Relaxed point defects in Ag4AlGa3Te8 (P-4)

Each is one defect in a periodic cell, named by the atoms that it adds and removes. Nearby atoms may have rearranged, and its site needn't be the most stable one. Unless it was free, the lattice is the bulk crystal's, which may come from another functional.

One interstitial H atom (Ag16Al4Ga12HTe32, charge +1), loosely relaxed in r2SCAN+rVV10:
65
Lattice="-12.661 0 0 0 -12.661 0 -6.3305 -6.3305 12.0453" pbc="T T T"
Ag -6.318 -12.66 0.03
Ag -0.013 -12.654 0.014
Al -9.5 -9.507 0.031
Al -3.169 -9.508 0.042
Ag -12.665 -6.342 0.037
Ag -6.346 -6.326 0.012
Al -3.167 -3.163 0.047
Al -9.494 -3.172 0.05
Te -10.969 -11.086 1.526
Te -4.628 -11.086 1.542
Te -8.039 -7.914 1.525
Te -1.692 -7.935 1.541
Te -4.627 -4.766 1.52
Te -10.968 -4.749 1.534
Te -8.039 -1.571 1.531
Te -1.708 -1.571 1.532
Ga -9.516 -12.667 3.038
Ag -12.636 -9.501 3.05
Ag -6.327 -9.477 3.01
Ga -9.476 -6.316 3.019
Ga -3.149 -6.332 3.025
Ag -12.668 -3.155 3.016
Ag -6.317 -3.158 2.993
Ga -3.162 -12.654 3.054
Te -11.092 -14.131 4.549
Te -4.76 -14.128 4.539
Te -7.884 -11.201 4.521
Te -4.733 -7.81 4.533
Te -11.111 -7.721 4.535
Te -14.256 -4.845 4.53
Te -7.917 -4.824 4.523
Te -14.228 -11.199 4.554
Ag -9.878 -9.801 5.728
Ga -6.236 -6.22 5.946
Ag -9.505 -15.813 6.032
Ag -3.174 -15.816 6.021
Ag -15.807 -9.496 6.028
Ga -12.692 -12.7 6.069
Ga -6.338 -12.688 6.064
Ga -12.71 -6.298 6.072
H -8.444 -8.805 6.615
Te -4.84 -11.093 7.534
Te -11.214 -4.72 7.54
Te -14.156 -14.271 7.57
Te -7.804 -14.262 7.557
Te -11.239 -11.154 7.639
Te -14.14 -7.917 7.559
Te -4.837 -4.729 7.578
Te -7.626 -7.74 7.721
Ga -12.671 -15.826 9.078
Ga -6.333 -15.816 9.071
Ag -15.832 -12.674 9.063
Ag -9.479 -12.718 9.085
Ga -6.249 -9.611 9.143
Ga -12.688 -9.489 9.075
Ag -15.819 -6.334 9.066
Ag -9.596 -6.293 9.081
Te -14.244 -17.299 10.587
Te -7.926 -17.293 10.563
Te -17.41 -14.367 10.584
Te -11.087 -14.381 10.599
Te -14.264 -10.959 10.578
Te -7.932 -10.983 10.592
Te -11.086 -8.051 10.584
Te -17.402 -8.036 10.59

One interstitial H atom (Ag16Al4Ga12HTe32, charge -1), relaxed in r2SCAN+rVV10:
65
Lattice="-12.661 0 0 0 -12.661 0 -6.3305 -6.3305 12.0453" pbc="T T T"
Al -3.145 -3.226 0.002
Al -9.016 -10.015 0.475
H -8.05 -10.917 1.398
Te -1.732 -7.845 1.425
Te -8.066 -1.512 1.429
Te -11.153 -11.122 1.538
Te -4.673 -11.067 1.486
Te -7.999 -7.791 1.514
Te -10.998 -4.732 1.476
Te -4.664 -4.735 1.511
Te -1.741 -1.59 1.502
Ga -3.221 -12.657 2.994
Ga -9.564 -12.613 2.972
Ag -12.782 -9.427 2.996
Ag -6.337 -9.432 3.029
Ga -9.521 -6.292 2.995
Ga -3.184 -6.321 3.005
Ag -12.653 -3.125 3.002
Ag -6.414 -3.111 2.951
Te -11.052 -14.156 4.549
Te -4.796 -14.128 4.509
Te -14.28 -11.212 4.507
Te -7.931 -11.191 4.507
Te -11.099 -7.794 4.486
Te -14.248 -4.848 4.495
Te -7.927 -4.844 4.507
Te -4.719 -7.79 4.557
Ga -12.673 -12.685 5.996
Ga -6.373 -12.656 6.034
Ag -9.526 -9.497 5.987
Ag -3.19 -9.541 6.049
Ga -12.668 -6.322 5.996
Ga -6.344 -6.315 6.01
Ag -3.179 -3.152 5.992
Ag -9.434 -15.794 6.055
Te -14.153 -14.225 7.519
Te -11.203 -11.094 7.509
Te -14.114 -7.936 7.493
Te -7.8 -7.934 7.505
Te -11.175 -4.748 7.48
Te -4.9 -4.719 7.506
Te -7.761 -14.243 7.594
Te -4.86 -11.131 7.567
Ag -15.907 -6.39 8.91
Ga -12.667 -15.835 8.966
Ag -9.519 -12.666 9.03
Ga -12.668 -9.516 9.012
Ga -6.343 -9.521 9.022
Ag -9.514 -6.353 8.987
Ga -6.232 -15.76 9.134
Ag -15.961 -12.818 9.13
Te -14.224 -17.383 10.349
Te -7.961 -17.262 10.491
Te -11.116 -14.382 10.529
Te -14.314 -10.954 10.481
Te -11.032 -8.108 10.519
Te -17.437 -8.037 10.526
Te -7.877 -11.017 10.561
Te -17.203 -14.642 10.74
Ag -18.82 -12.776 11.892
Ag -12.606 -6.322 11.894
Al -9.52 -15.832 12.036
Ag -12.666 -12.589 11.958
Al -15.84 -9.487 12.038
Ag -6.433 -6.353 11.962
